Relaxed structures: Hf3Zr7Ga3Sb3

One point defect at a time was put into Hf3Zr7Ga3Sb3: Hf-on-Zr antisite (15-fold site); Ga-on-Hf antisite; Zr-on-Hf antisite. The perfect cell has 32 atoms. Its lattice was held, and the atoms relaxed.

Hf3Zr7Ga3Sb3 (P-62m), relaxed in r2SCAN:
{"group": "P-62m", "cell": {"a": 8.284, "c": 5.678}, "sites": [["Ga", "3g", 0, 0.3867, 0.5], ["Hf", "3f", 0, 0.2443, 0], ["Sb", "3f", 0, 0.6051, 0], ["Zr", "3g", 0, 0.7486, 0.5], ["Zr", "4h", "1/3", "2/3", 0.2573]]}

Hf3Zr7Ga3Sb3 (P-62m), relaxed in PBEsol:
{"group": "P-62m", "cell": {"a": 8.214, "c": 5.617}, "sites": [["Ga", "3g", 0, 0.3877, 0.5], ["Hf", "3f", 0, 0.2429, 0], ["Sb", "3f", 0, 0.6039, 0], ["Zr", "3g", 0, 0.749, 0.5], ["Zr", "4h", "1/3", "2/3", 0.2576]]}

Hf3Zr7Ga3Sb3 (P-62m), relaxed in r2SCAN+D3(BJ)-ATM:
{"group": "P-62m", "cell": {"a": 8.257, "c": 5.655}, "sites": [["Ga", "3g", 0, 0.387, 0.5], ["Hf", "3f", 0, 0.2438, 0], ["Sb", "3f", 0, 0.6048, 0], ["Zr", "3g", 0, 0.7491, 0.5], ["Zr", "4h", "1/3", "2/3", 0.2574]]}

A neutral Hf-on-Zr antisite (15-fold site) in Hf3Zr7Ga3Sb3 (P-62m), 32-atom cell, relaxed in r2SCAN:
{"group": "Amm2", "cell": {"a": 11.355, "b": 14.349, "c": 8.284}, "sites": [["Ga", "2a", 0, 0, 0.612], ["Ga", "2b", 0.5, 0, 0.6131], ["Ga", "4d", 0, 0.1925, 0.1934], ["Ga", "4e", 0.5, 0.1934, 0.1933], ["Hf", "2a", 0, 0, 0.2529], ["Hf", "4c", 0.25, 0, 0.7551], ["Hf", "8f", 0.2489, 0.1218, 0.1223], ["Sb", "4c", 0.2497, 0, 0.3951], ["Sb", "8f", 0.2501, 0.1974, 0.8026], ["Zr", "2b", 0.5, 0, 0.2515], ["Zr", "4d", 0, 0.1253, 0.8745], ["Zr", "4e", 0.5, 0.1258, 0.8742], ["Zr", "8f", 0.1213, 0.1668, 0.5001], ["Zr", "8f", 0.3786, 0.1666, 0.4999]]}

A neutral Hf-on-Zr antisite (15-fold site) in Hf3Zr7Ga3Sb3 (P-62m), 32-atom cell, relaxed in PBEsol:
{"group": "Amm2", "cell": {"a": 11.233, "b": 14.226, "c": 8.214}, "sites": [["Ga", "2a", 0, 0, 0.3879], ["Ga", "2b", 0.5, 0, 0.3886], ["Ga", "4d", 0, 0.1938, 0.8063], ["Ga", "4e", 0.5, 0.1932, 0.8061], ["Hf", "2b", 0.5, 0, 0.748], ["Hf", "4c", 0.25, 0, 0.2435], ["Hf", "8f", 0.251, 0.1212, 0.8784], ["Sb", "4c", 0.2501, 0, 0.6038], ["Sb", "8f", 0.2499, 0.198, 0.198], ["Zr", "2a", 0, 0, 0.749], ["Zr", "4d", 0, 0.1256, 0.1256], ["Zr", "4e", 0.5, 0.1251, 0.1253], ["Zr", "8f", 0.1212, 0.1667, 0.5001], ["Zr", "8f", 0.3788, 0.1667, 0.4999]]}

A neutral Hf-on-Zr antisite (15-fold site) in Hf3Zr7Ga3Sb3 (P-62m), 32-atom cell, relaxed in r2SCAN+D3(BJ)-ATM:
{"group": "Amm2", "cell": {"a": 11.309, "b": 14.302, "c": 8.257}, "sites": [["Ga", "2a", 0, 0, 0.3872], ["Ga", "2b", 0.5, 0, 0.3882], ["Ga", "4d", 0, 0.1935, 0.8066], ["Ga", "4e", 0.5, 0.1926, 0.8064], ["Hf", "2b", 0.5, 0, 0.7477], ["Hf", "4c", 0.2499, 0, 0.2445], ["Hf", "8f", 0.2511, 0.1216, 0.878], ["Sb", "4c", 0.2503, 0, 0.6047], ["Sb", "8f", 0.2499, 0.1975, 0.1975], ["Zr", "2a", 0, 0, 0.7491], ["Zr", "4d", 0, 0.1255, 0.1255], ["Zr", "4e", 0.5, 0.125, 0.1252], ["Zr", "8f", 0.1213, 0.1666, 0.5001], ["Zr", "8f", 0.3787, 0.1668, 0.4999]]}

A neutral Ga-on-Hf antisite in Hf3Zr7Ga3Sb3 (P-62m), 32-atom cell, relaxed in r2SCAN:
{"group": "Amm2", "cell": {"a": 11.355, "b": 14.349, "c": 8.284}, "sites": [["Ga", "2a", 0, 0, 0.885], ["Ga", "4c", 0.2548, 0, 0.6063], ["Ga", "8f", 0.2518, 0.192, 0.1878], ["Hf", "2b", 0.5, 0, 0.7535], ["Hf", "4d", 0, 0.1286, 0.1326], ["Hf", "4e", 0.5, 0.1205, 0.1169], ["Sb", "2a", 0, 0, 0.3963], ["Sb", "2b", 0.5, 0, 0.3942], ["Sb", "4d", 0, 0.1878, 0.7975], ["Sb", "4e", 0.5, 0.1976, 0.7975], ["Zr", "4c", 0.2501, 0, 0.2511], ["Zr", "8f", 0.1288, 0.1691, 0.4905], ["Zr", "8f", 0.2526, 0.1246, 0.8681], ["Zr", "8f", 0.3709, 0.1675, 0.4954]]}

A neutral Ga-on-Hf antisite in Hf3Zr7Ga3Sb3 (P-62m), 32-atom cell, relaxed in PBEsol:
{"group": "Amm2", "cell": {"a": 11.233, "b": 14.226, "c": 8.214}, "sites": [["Ga", "2a", 0, 0, 0.1393], ["Ga", "4c", 0.2527, 0, 0.3939], ["Ga", "8f", 0.2519, 0.1927, 0.8105], ["Hf", "2b", 0.5, 0, 0.2438], ["Hf", "4d", 0, 0.1243, 0.8722], ["Hf", "4e", 0.5, 0.1201, 0.8822], ["Sb", "2a", 0, 0, 0.6], ["Sb", "2b", 0.5, 0, 0.6037], ["Sb", "4d", 0, 0.192, 0.2038], ["Sb", "4e", 0.5, 0.1981, 0.2012], ["Zr", "4c", 0.2505, 0, 0.7485], ["Zr", "8f", 0.129, 0.1692, 0.5089], ["Zr", "8f", 0.2516, 0.124, 0.13], ["Zr", "8f", 0.3707, 0.1672, 0.5029]]}

A neutral Ga-on-Hf antisite in Hf3Zr7Ga3Sb3 (P-62m), 32-atom cell, relaxed in r2SCAN+D3(BJ)-ATM:
{"group": "Amm2", "cell": {"a": 11.309, "b": 14.302, "c": 8.257}, "sites": [["Ga", "2a", 0, 0, 0.1192], ["Ga", "4c", 0.2543, 0, 0.3938], ["Ga", "8f", 0.2519, 0.1921, 0.8119], ["Hf", "2b", 0.5, 0, 0.2458], ["Hf", "4d", 0, 0.1278, 0.8682], ["Hf", "4e", 0.5, 0.1203, 0.883], ["Sb", "2a", 0, 0, 0.6029], ["Sb", "2b", 0.5, 0, 0.6054], ["Sb", "4d", 0, 0.1883, 0.2028], ["Sb", "4e", 0.5, 0.1977, 0.2023], ["Zr", "4c", 0.2502, 0, 0.7493], ["Zr", "8f", 0.1288, 0.1692, 0.5094], ["Zr", "8f", 0.2523, 0.1242, 0.1314], ["Zr", "8f", 0.3708, 0.1675, 0.5043]]}

A neutral Zr-on-Hf antisite in Hf3Zr7Ga3Sb3 (P-62m), 32-atom cell, relaxed in r2SCAN:
{"group": "Amm2", "cell": {"a": 11.355, "b": 14.349, "c": 8.284}, "sites": [["Ga", "4c", 0.2511, 0, 0.6134], ["Ga", "8f", 0.2499, 0.1934, 0.1934], ["Hf", "2b", 0.5, 0, 0.7558], ["Hf", "4d", 0, 0.1228, 0.1228], ["Hf", "4e", 0.5, 0.122, 0.1219], ["Sb", "2a", 0, 0, 0.3937], ["Sb", "2b", 0.5, 0, 0.3948], ["Sb", "4d", 0, 0.1979, 0.803], ["Sb", "4e", 0.5, 0.1975, 0.8022], ["Zr", "2a", 0, 0, 0.7559], ["Zr", "4c", 0.25, 0, 0.2505], ["Zr", "8f", 0.1288, 0.1664, 0.5004], ["Zr", "8f", 0.2507, 0.1261, 0.8745], ["Zr", "8f", 0.3714, 0.1668, 0.4998]]}

A neutral Zr-on-Hf antisite in Hf3Zr7Ga3Sb3 (P-62m), 32-atom cell, relaxed in PBEsol:
{"group": "Amm2", "cell": {"a": 11.233, "b": 14.226, "c": 8.214}, "sites": [["Ga", "4c", 0.2508, 0, 0.3876], ["Ga", "8f", 0.2499, 0.1939, 0.8061], ["Hf", "2b", 0.5, 0, 0.2428], ["Hf", "4d", 0, 0.1221, 0.8778], ["Hf", "4e", 0.5, 0.1214, 0.8788], ["Sb", "2a", 0, 0, 0.6048], ["Sb", "2b", 0.5, 0, 0.6041], ["Sb", "4d", 0, 0.1983, 0.1975], ["Sb", "4e", 0.5, 0.1981, 0.1983], ["Zr", "2a", 0, 0, 0.2431], ["Zr", "4c", 0.25, 0, 0.7499], ["Zr", "8f", 0.1289, 0.1665, 0.4997], ["Zr", "8f", 0.2507, 0.1258, 0.1253], ["Zr", "8f", 0.3713, 0.1668, 0.5002]]}

A neutral Zr-on-Hf antisite in Hf3Zr7Ga3Sb3 (P-62m), 32-atom cell, relaxed in r2SCAN+D3(BJ)-ATM:
{"group": "Amm2", "cell": {"a": 11.309, "b": 14.302, "c": 8.257}, "sites": [["Ga", "4c", 0.2511, 0, 0.3869], ["Ga", "8f", 0.2499, 0.1936, 0.8065], ["Hf", "2b", 0.5, 0, 0.2438], ["Hf", "4d", 0, 0.1226, 0.8775], ["Hf", "4e", 0.5, 0.1218, 0.8783], ["Sb", "2a", 0, 0, 0.606], ["Sb", "2b", 0.5, 0, 0.605], ["Sb", "4d", 0, 0.198, 0.1971], ["Sb", "4e", 0.5, 0.1976, 0.1979], ["Zr", "2a", 0, 0, 0.2437], ["Zr", "4c", 0.25, 0, 0.7501], ["Zr", "8f", 0.1288, 0.1664, 0.4996], ["Zr", "8f", 0.2506, 0.1258, 0.1252], ["Zr", "8f", 0.3714, 0.1668, 0.5002]]}
